Relaxed structures: I4/mmm Bi2O2Se(112) on Pnma Ca3SiO(110)

2 cells of Bi2O2Se(112) on 1 of Ca3SiO(110), with [11-1] along [001]; the film is strained by +4.5% and −0.7% in the plane and −1.1% along its normal. The learned potential PET-MAD placed the film on the substrate, for up to three pairs of terminations. DFT then relaxed up to 6 Å on each side of the interface, with the rest of the substrate held and the rest of the film rigid, and the same atoms of each slab alone.

The interface (36 Bi, 54 Ca, 54 O, 18 Se and 18 Si atoms), relaxed in r2SCAN+rVV10:
180
Lattice="6.652 0 0 0 11.4833 0 0 0 60.48" pbc="T T F"
Ca 2.933 7.651 7.037
Si 6.509 7.644 7.13
Ca 5.398 10.337 7.053
Ca 5.399 5.028 7.239
O 3.45 5.813 8.294
O 6.632 11.402 8.423
Ca 1.701 1.021 9.188
Ca 1.383 6.289 9.449
Ca 0.448 9.506 9.546
Si 3.445 9.744 9.582
Si 6.556 3.702 9.724
Ca 3.509 3.983 9.742
Ca 4.792 7.083 9.691
Ca 5.17 0.861 9.806
O 3.299 1.93 10.863
O 0.043 7.637 10.978
Ca 1.576 2.887 12.14
Ca 3.07 11.461 12.209
Si 3.321 5.705 12.31
Ca 6.436 5.733 12.29
Ca 1.832 8.356 12.273
Ca 5.192 8.861 12.302
Si 0.027 0.028 12.391
Ca 4.945 2.76 12.402
O 0 3.819 13.63
O 3.326 9.56 13.63
Ca 1.707 4.877 14.857
Ca 4.945 10.67 14.93
Ca 0.218 1.904 14.981
Si 3.329 1.915 14.997
Si 0.003 7.638 14.97
Ca 3.544 7.649 14.985
Ca 1.619 10.366 15.036
Ca 5.033 4.675 15.109
O 3.326 5.734 16.337
O 0 11.476 16.337
Ca 5.033 1.102 17.637
Ca 1.619 6.793 17.564
Ca 1.707 0.798 17.744
Ca 3.108 3.819 17.688
Si 6.649 3.83 17.704
Si 3.323 9.553 17.677
Ca 6.434 9.564 17.693
Ca 4.945 6.591 17.816
O 3.326 1.907 19.044
O 0 7.649 19.044
Ca 4.945 3.017 20.344
Ca 1.707 8.708 20.271
Ca 0.218 5.734 20.395
Si 3.329 5.745 20.411
Si 0.003 11.468 20.384
Ca 3.544 11.479 20.4
Ca 1.619 2.713 20.451
Ca 5.033 8.506 20.523
O 0 3.823 21.751
O 3.326 9.564 21.751
Ca 1.619 10.623 22.979
Si 3.323 1.9 23.091
Ca 6.434 1.911 23.107
Ca 5.033 4.933 23.051
Ca 3.108 7.649 23.102
Si 6.649 7.66 23.118
Ca 1.707 4.628 23.158
Ca 4.945 10.421 23.23
O 3.326 5.738 24.458
O 0 11.479 24.458
Ca 1.813 0.951 25.708
Si 0.04 3.765 25.66
Ca 1.522 6.522 25.738
Ca 4.839 6.893 25.816
Ca 0.102 9.565 25.809
Si 3.323 9.63 25.765
Ca 3.522 3.8 25.896
Ca 5.149 0.988 26.119
O 6.624 7.648 27.07
O 3.337 1.857 27.351
Si 3.275 5.671 28.127
Ca 1.827 8.439 28.326
Ca 1.367 2.775 28.361
Ca 6.489 5.602 28.36
Si 0.117 11.439 28.548
Ca 3.246 11.286 28.587
Ca 5.178 8.79 28.752
Ca 4.676 3.024 29.283
O 6.628 3.808 29.661
O 3.234 9.317 29.802
Si 0.352 7.331 30.599
Ca 3.413 6.701 30.728
Ca 1.634 9.957 31.55
Ca 0.69 4.394 31.68
Se 3.727 3.931 32.042
Bi 5.809 7.43 32.805
Bi 5.641 1.275 32.881
O 0.751 0.037 33.258
Se 4.087 10.175 33.338
O 0.538 2.842 33.375
O 0.855 8.719 33.519
O 0.688 5.822 33.574
Bi 2.3 1.587 34.091
Bi 2.369 7.224 34.258
Bi 0.288 10.162 35.108
Bi 0.227 4.386 35.23
Se 5.176 1.541 35.683
O 1.887 0.136 35.815
O 1.909 3.027 35.795
O 1.874 5.817 35.948
O 1.916 8.694 35.917
Se 5.109 7.324 36.034
Bi 3.672 10.059 36.555
Bi 3.602 4.457 36.717
Bi 1.39 1.46 37.672
Bi 1.335 7.346 37.753
O 3.043 0.117 38.368
O 3.044 2.987 38.369
Se 6.368 4.417 38.373
O 3.043 5.859 38.368
O 3.044 8.729 38.369
Se 6.368 10.158 38.373
Bi 4.738 1.548 39.099
Bi 4.738 7.289 39.099
Bi 2.477 4.439 40.11
Bi 2.477 10.18 40.11
O 4.162 0.116 40.846
O 4.161 2.988 40.845
O 4.162 5.858 40.846
O 4.161 8.73 40.845
Se 0.834 1.546 40.85
Se 0.834 7.288 40.85
Bi 5.856 4.419 41.576
Bi 5.856 10.16 41.576
Bi 3.595 1.568 42.587
Bi 3.595 7.31 42.587
O 5.279 0.117 43.322
O 5.28 2.987 43.323
Se 1.951 4.417 43.327
O 5.279 5.859 43.322
O 5.28 8.729 43.323
Se 1.951 10.158 43.327
Bi 0.321 1.548 44.053
Bi 0.321 7.289 44.053
Bi 4.713 4.439 45.064
Bi 4.713 10.18 45.064
O 6.397 0.116 45.8
Se 3.069 1.546 45.804
O 6.397 2.988 45.799
O 6.397 5.858 45.8
Se 3.069 7.288 45.804
O 6.397 8.73 45.799
Bi 1.439 4.419 46.529
Bi 1.439 10.16 46.529
Bi 5.83 1.568 47.541
Bi 5.83 7.31 47.541
O 0.862 0.117 48.276
O 0.863 2.987 48.277
Se 4.187 4.417 48.282
O 0.862 5.859 48.276
O 0.863 8.729 48.277
Se 4.187 10.158 48.282
Bi 2.557 1.548 49.007
Bi 2.557 7.289 49.007
Bi 0.341 4.426 50.072
Bi 0.341 10.168 50.072
O 1.95 0.159 50.772
Se 5.302 1.545 50.779
O 1.95 2.937 50.77
O 1.95 5.901 50.772
Se 5.302 7.286 50.779
O 1.95 8.679 50.77
Bi 3.748 4.423 51.66
Bi 3.748 10.164 51.66
Bi 1.595 1.553 52.481
Bi 1.595 7.295 52.481
Se 6.293 4.421 53.111
Se 6.293 10.162 53.111
O 3.228 0.219 53.172
O 3.226 2.885 53.171
O 3.228 5.96 53.172
O 3.226 8.626 53.171
Bi 4.92 1.553 53.47
Bi 4.92 7.295 53.47

The strained slab of I4/mmm Bi2O2Se(112) alone (36 Bi, 36 O and 18 Se atoms), relaxed in r2SCAN+rVV10:
90
Lattice="6.652 0 0 0 11.4833 0 0 0 33.6" pbc="T T F"
Bi 4.926 2.179 6.637
Bi 4.925 7.92 6.637
O 3.243 0.843 6.939
O 3.241 3.507 6.939
O 3.242 6.585 6.939
O 3.242 9.249 6.94
Se 6.319 5.042 6.999
Se 6.32 10.784 6.999
Bi 1.6 2.173 7.636
Bi 1.599 7.915 7.636
Bi 3.75 5.048 8.445
Bi 3.751 10.79 8.445
O 1.957 0.791 9.34
Se 5.328 2.172 9.324
O 1.957 3.557 9.34
O 1.956 6.532 9.34
Se 5.328 7.913 9.324
O 1.957 9.299 9.34
Bi 0.35 5.044 10.007
Bi 0.351 10.785 10.006
Bi 2.51 2.182 11.134
Bi 2.51 7.923 11.134
O 0.882 0.737 11.839
O 0.882 3.607 11.841
Se 4.21 5.037 11.845
O 0.882 6.479 11.839
O 0.882 9.349 11.841
Se 4.21 10.778 11.845
Bi 5.84 2.168 12.57
Bi 5.84 7.909 12.57
Bi 1.449 5.059 13.582
Bi 1.449 10.8 13.582
O 6.416 0.736 14.318
Se 3.092 2.166 14.322
O 6.417 3.608 14.316
O 6.416 6.478 14.318
Se 3.092 7.908 14.322
O 6.417 9.35 14.316
Bi 4.723 5.039 15.047
Bi 4.723 10.78 15.047
Bi 0.331 2.188 16.059
Bi 0.331 7.929 16.059
O 5.299 0.737 16.794
O 5.298 3.607 16.795
Se 1.974 5.037 16.799
O 5.299 6.479 16.794
O 5.298 9.349 16.795
Se 1.974 10.778 16.799
Bi 3.605 2.168 17.524
Bi 3.605 7.909 17.524
Bi 5.865 5.059 18.536
Bi 5.865 10.8 18.536
O 4.181 0.736 19.272
Se 0.857 2.166 19.276
O 4.181 3.608 19.27
O 4.181 6.478 19.272
Se 0.857 7.908 19.276
O 4.181 9.35 19.27
Bi 2.487 5.039 20.001
Bi 2.487 10.78 20.001
Bi 4.747 2.188 21.013
Bi 4.747 7.929 21.013
O 3.064 0.737 21.747
O 3.063 3.607 21.749
O 3.064 6.479 21.747
O 3.063 9.349 21.749
Se 6.391 5.037 21.753
Se 6.391 10.778 21.753
Bi 1.369 2.168 22.478
Bi 1.369 7.909 22.478
Bi 3.585 5.046 23.543
Bi 3.585 10.788 23.543
O 1.976 0.779 24.243
Se 5.276 2.165 24.25
O 1.976 3.557 24.241
O 1.976 6.521 24.243
Se 5.276 7.906 24.25
O 1.976 9.299 24.241
Bi 0.177 5.043 25.131
Bi 0.177 10.784 25.131
Bi 2.331 2.173 25.952
Bi 2.331 7.915 25.952
O 0.698 0.839 26.643
O 0.7 3.505 26.643
Se 4.285 5.041 26.582
O 0.698 6.58 26.643
O 0.7 9.246 26.643
Se 4.285 10.782 26.582
Bi 5.658 2.173 26.941
Bi 5.658 7.915 26.941

The interface (36 Bi, 54 Ca, 54 O, 18 Se and 18 Si atoms), relaxed in r2SCAN+rVV10:
180
Lattice="6.652 0 0 0 11.4833 0 0 0 60.48" pbc="T T F"
Ca 2.184 4.585 6.946
Si 3.314 1.906 7.019
Ca 6.296 1.978 7.096
Ca 4.345 10.701 7.253
O 6.353 0.02 8.27
O 3.296 5.637 8.414
Ca 1.757 0.983 9.332
Ca 4.987 6.734 9.27
Ca 3.722 3.723 9.518
Ca 0.248 9.638 9.528
Si 0.124 3.856 9.601
Ca 1.812 6.502 9.804
Si 3.33 9.512 9.766
Ca 5.059 0.787 9.941
O 0.019 7.655 10.853
O 3.331 1.882 10.995
Ca 1.633 2.977 12.125
Ca 6.41 5.728 12.244
Ca 5.002 8.704 12.182
Ca 3.059 11.475 12.329
Ca 4.945 2.76 12.421
Si 3.358 5.72 12.366
Ca 1.677 8.475 12.36
Si 0.006 11.464 12.366
O 0 3.819 13.649
O 3.326 9.56 13.649
Ca 1.707 4.877 14.876
Ca 4.945 10.67 14.949
Ca 0.218 1.904 15
Si 3.329 1.915 15.016
Si 0.003 7.638 14.989
Ca 3.544 7.649 15.004
Ca 5.033 4.675 15.128
Ca 1.619 10.366 15.055
O 3.326 5.734 16.356
O 0 11.476 16.356
Ca 1.619 6.793 17.583
Ca 5.033 1.102 17.656
Ca 3.108 3.819 17.707
Si 6.649 3.83 17.723
Si 3.323 9.553 17.696
Ca 6.434 9.564 17.712
Ca 1.707 0.798 17.762
Ca 4.945 6.591 17.835
O 3.326 1.907 19.063
O 0 7.649 19.063
Ca 1.707 8.708 20.29
Ca 4.945 3.017 20.363
Ca 0.218 5.734 20.414
Si 3.329 5.745 20.43
Si 0.003 11.468 20.403
Ca 3.544 11.479 20.419
Ca 1.619 2.713 20.47
Ca 5.033 8.506 20.542
O 0 3.823 21.77
O 3.326 9.564 21.77
Ca 1.619 10.623 22.998
Si 3.323 1.9 23.11
Ca 6.434 1.911 23.126
Ca 5.033 4.933 23.07
Ca 3.108 7.649 23.121
Si 6.649 7.66 23.137
Ca 1.707 4.628 23.177
Ca 4.945 10.421 23.249
O 3.326 5.738 24.477
O 0 11.479 24.477
Ca 3.497 3.754 25.641
Ca 1.673 0.977 25.744
Si 6.625 3.808 25.679
Si 3.325 9.551 25.808
Ca 5.018 0.856 25.897
Ca 0.127 9.502 25.863
Ca 4.929 6.722 26.036
Ca 1.575 6.512 26.054
O 3.325 1.957 27.041
O 6.629 7.662 27.401
Si 0.047 11.419 28.228
Ca 1.638 3.158 28.254
Ca 4.903 3.027 28.429
Ca 3.226 0.073 28.519
Si 3.296 5.859 28.553
Ca 1.766 8.628 28.658
Ca 4.961 8.844 28.678
Ca 6.453 5.672 29.352
O 6.638 3.513 29.624
O 3.282 9.748 29.816
Ca 0.137 1.507 30.651
Si 3.114 2.113 30.68
Ca 2.804 5.114 31.646
Ca 2.867 10.764 31.779
Se 6.612 5.663 32.367
Bi 4.625 2.378 32.742
Bi 5.065 7.963 32.99
Se 0.103 11.067 33.084
O 3.379 6.66 33.298
O 3.169 3.808 33.523
O 3.325 9.425 33.531
O 3.326 0.806 33.631
Bi 1.452 1.943 34.112
Bi 1.737 7.964 34.205
Bi 3.723 5.004 35.263
Bi 3.799 10.825 35.267
Se 5.493 7.958 35.737
O 2.13 6.494 35.832
O 2.076 0.727 35.951
Se 5.545 2.273 36.019
O 2.128 3.678 36.02
O 2.131 9.386 35.962
Bi 0.385 4.934 36.739
Bi 0.412 10.808 36.726
Bi 2.664 2.195 37.714
Bi 2.632 7.923 37.752
O 0.961 0.733 38.429
O 0.96 3.603 38.43
Se 4.288 5.033 38.434
O 0.961 6.475 38.429
O 0.96 9.345 38.43
Se 4.288 10.774 38.434
Bi 5.918 2.164 39.159
Bi 5.918 7.905 39.159
Bi 1.527 5.055 40.171
Bi 1.527 10.796 40.171
O 6.494 0.732 40.907
Se 3.17 2.162 40.911
O 6.495 3.604 40.906
O 6.494 6.474 40.907
Se 3.17 7.904 40.911
O 6.495 9.346 40.906
Bi 4.801 5.035 41.636
Bi 4.801 10.776 41.636
Bi 0.409 2.184 42.648
Bi 0.409 7.925 42.648
O 5.377 0.733 43.383
O 5.376 3.603 43.384
Se 2.053 5.033 43.388
O 5.377 6.475 43.383
O 5.376 9.345 43.384
Se 2.053 10.774 43.388
Bi 3.683 2.164 44.113
Bi 3.683 7.905 44.113
Bi 5.943 5.055 45.125
Bi 5.943 10.796 45.125
O 4.259 0.732 45.861
Se 0.935 2.162 45.865
O 4.259 3.604 45.86
O 4.259 6.474 45.861
Se 0.935 7.904 45.865
O 4.259 9.346 45.86
Bi 2.565 5.035 46.59
Bi 2.565 10.776 46.59
Bi 4.826 2.184 47.602
Bi 4.826 7.925 47.602
O 3.142 0.733 48.337
O 3.141 3.603 48.338
Se 6.469 5.033 48.342
O 3.142 6.475 48.337
O 3.141 9.345 48.338
Se 6.469 10.774 48.342
Bi 1.447 2.164 49.067
Bi 1.447 7.905 49.067
Bi 3.663 5.042 50.132
Bi 3.663 10.784 50.132
O 2.054 0.775 50.832
Se 5.354 2.161 50.839
O 2.054 3.553 50.83
O 2.054 6.517 50.832
Se 5.354 7.902 50.839
O 2.054 9.295 50.83
Bi 0.256 5.038 51.72
Bi 0.256 10.78 51.72
Bi 2.409 2.169 52.541
Bi 2.409 7.911 52.541
O 0.776 0.834 53.232
O 0.778 3.5 53.232
Se 4.363 5.037 53.172
O 0.776 6.576 53.232
O 0.778 9.242 53.232
Se 4.363 10.778 53.172
Bi 5.736 2.169 53.53
Bi 5.736 7.911 53.53

The interface (36 Bi, 54 Ca, 54 O, 18 Se and 18 Si atoms), relaxed in r2SCAN+rVV10:
180
Lattice="6.652 0 0 0 11.4833 0 0 0 60.48" pbc="T T F"
Ca 6.238 1.861 7.023
Si 3.186 1.901 7.146
Ca 2.053 4.591 7.067
Ca 2.104 10.756 7.27
O 0.124 0.063 8.307
O 3.289 5.671 8.432
Ca 4.994 6.782 9.234
Ca 4.731 0.597 9.538
Ca 3.77 3.776 9.549
Si 0.106 4.017 9.573
Ca 1.466 1.346 9.667
Ca 1.819 6.603 9.806
Si 3.232 9.46 9.763
Ca 0.169 9.737 9.76
O 6.62 7.683 10.888
O 3.323 1.916 11
Ca 1.708 3.085 12.228
Ca 6.383 5.743 12.232
Ca 4.926 8.675 12.189
Ca 3.094 0.001 12.306
Si 6.611 0.015 12.338
Ca 4.945 2.76 12.418
Si 3.347 5.743 12.388
Ca 1.626 8.478 12.41
O 0 3.819 13.646
O 3.326 9.56 13.646
Ca 1.707 4.877 14.874
Ca 4.945 10.67 14.946
Ca 0.218 1.904 14.997
Si 3.329 1.915 15.013
Si 0.003 7.638 14.986
Ca 3.544 7.649 15.002
Ca 5.033 4.675 15.125
Ca 1.619 10.366 15.053
O 3.326 5.734 16.353
O 0 11.476 16.353
Ca 1.619 6.793 17.581
Ca 5.033 1.102 17.653
Ca 3.108 3.819 17.704
Si 6.649 3.83 17.72
Si 3.323 9.553 17.693
Ca 6.434 9.564 17.709
Ca 1.707 0.798 17.76
Ca 4.945 6.591 17.833
O 3.326 1.907 19.06
O 0 7.649 19.06
Ca 1.707 8.708 20.288
Ca 4.945 3.017 20.36
Ca 0.218 5.734 20.411
Si 3.329 5.745 20.427
Si 0.003 11.468 20.4
Ca 3.544 11.479 20.416
Ca 1.619 2.713 20.467
Ca 5.033 8.506 20.54
O 0 3.823 21.767
O 3.326 9.564 21.767
Ca 1.619 10.623 22.995
Si 3.323 1.9 23.107
Ca 6.434 1.911 23.123
Ca 5.033 4.933 23.067
Ca 3.108 7.649 23.119
Si 6.649 7.66 23.134
Ca 1.707 4.628 23.174
Ca 4.945 10.421 23.247
O 3.326 5.738 24.474
O 0 11.479 24.474
Si 3.352 9.516 25.701
Ca 4.891 0.814 25.785
Ca 1.558 1.113 25.795
Ca 3.414 3.826 25.815
Si 0.011 3.885 25.771
Ca 5.114 6.706 25.767
Ca 0.192 9.546 25.925
Ca 1.795 6.72 26.108
O 3.306 1.911 27.078
O 0.004 7.601 27.383
Si 6.618 11.441 28.15
Ca 5.136 2.737 28.342
Ca 4.681 8.51 28.397
Ca 3.181 11.353 28.383
Si 3.448 5.686 28.55
Ca 6.602 5.555 28.629
Ca 1.836 3.029 28.718
Ca 1.341 8.808 29.311
O 3.305 9.562 29.691
O 6.566 3.559 29.825
Si 3.662 1.619 30.61
Ca 0.078 1.057 30.737
Ca 4.932 4.242 31.576
Ca 4.035 10.167 31.699
Se 0.403 9.712 32.071
Bi 2.482 1.699 32.824
Bi 2.307 7.052 32.903
O 4.066 5.806 33.276
Se 0.745 4.46 33.355
O 3.859 8.612 33.389
O 4.172 3 33.535
O 4.017 0.108 33.593
Bi 5.621 7.358 34.108
Bi 5.698 1.516 34.278
Bi 3.605 4.442 35.125
Bi 3.551 10.154 35.247
Se 1.845 7.311 35.699
O 5.207 5.901 35.834
O 5.233 8.8 35.808
O 5.237 2.981 35.934
O 5.198 0.106 35.966
Se 1.78 1.614 36.05
Bi 0.337 4.356 36.566
Bi 0.273 10.231 36.732
Bi 4.71 7.212 37.695
Bi 4.662 1.617 37.771
O 6.369 0.148 38.386
O 6.368 3.018 38.384
Se 3.04 4.46 38.39
O 6.369 5.89 38.386
O 6.368 8.76 38.384
Se 3.04 10.202 38.39
Bi 1.41 1.588 39.115
Bi 1.41 7.329 39.115
Bi 5.802 4.438 40.127
Bi 5.802 10.18 40.127
O 0.834 0.147 40.861
Se 4.158 1.589 40.867
O 0.835 3.019 40.863
O 0.834 5.889 40.861
Se 4.158 7.331 40.867
O 0.835 8.761 40.863
Bi 2.528 4.458 41.592
Bi 2.528 10.2 41.592
Bi 0.268 1.567 42.604
Bi 0.268 7.309 42.604
O 1.952 0.148 43.34
O 1.951 3.018 43.338
Se 5.276 4.46 43.344
O 1.952 5.89 43.34
O 1.951 8.76 43.338
Se 5.276 10.202 43.344
Bi 3.646 1.588 44.069
Bi 3.646 7.329 44.069
Bi 1.385 4.438 45.081
Bi 1.385 10.18 45.081
O 3.069 0.147 45.815
Se 6.394 1.589 45.821
O 3.07 3.019 45.817
O 3.069 5.889 45.815
Se 6.394 7.331 45.821
O 3.07 8.761 45.817
Bi 4.763 4.458 46.546
Bi 4.763 10.2 46.546
Bi 2.503 1.567 47.558
Bi 2.503 7.309 47.558
O 4.188 0.148 48.294
O 4.187 3.018 48.293
Se 0.859 4.46 48.298
O 4.188 5.89 48.294
O 4.187 8.76 48.293
Se 0.859 10.202 48.298
Bi 5.881 1.588 49.023
Bi 5.881 7.329 49.023
Bi 3.665 4.451 50.088
Bi 3.665 10.192 50.088
O 5.274 0.198 50.786
Se 1.975 1.591 50.795
O 5.275 2.976 50.788
O 5.274 5.94 50.786
Se 1.975 7.332 50.795
O 5.275 8.717 50.788
Bi 0.421 4.454 51.676
Bi 0.421 10.196 51.676
Bi 4.92 1.582 52.497
Bi 4.92 7.324 52.497
Se 2.966 4.456 53.127
Se 2.966 10.198 53.127
O 6.551 0.251 53.188
O 6.552 2.917 53.188
O 6.551 5.992 53.188
O 6.552 8.658 53.188
Bi 1.593 1.582 53.486
Bi 1.593 7.323 53.486
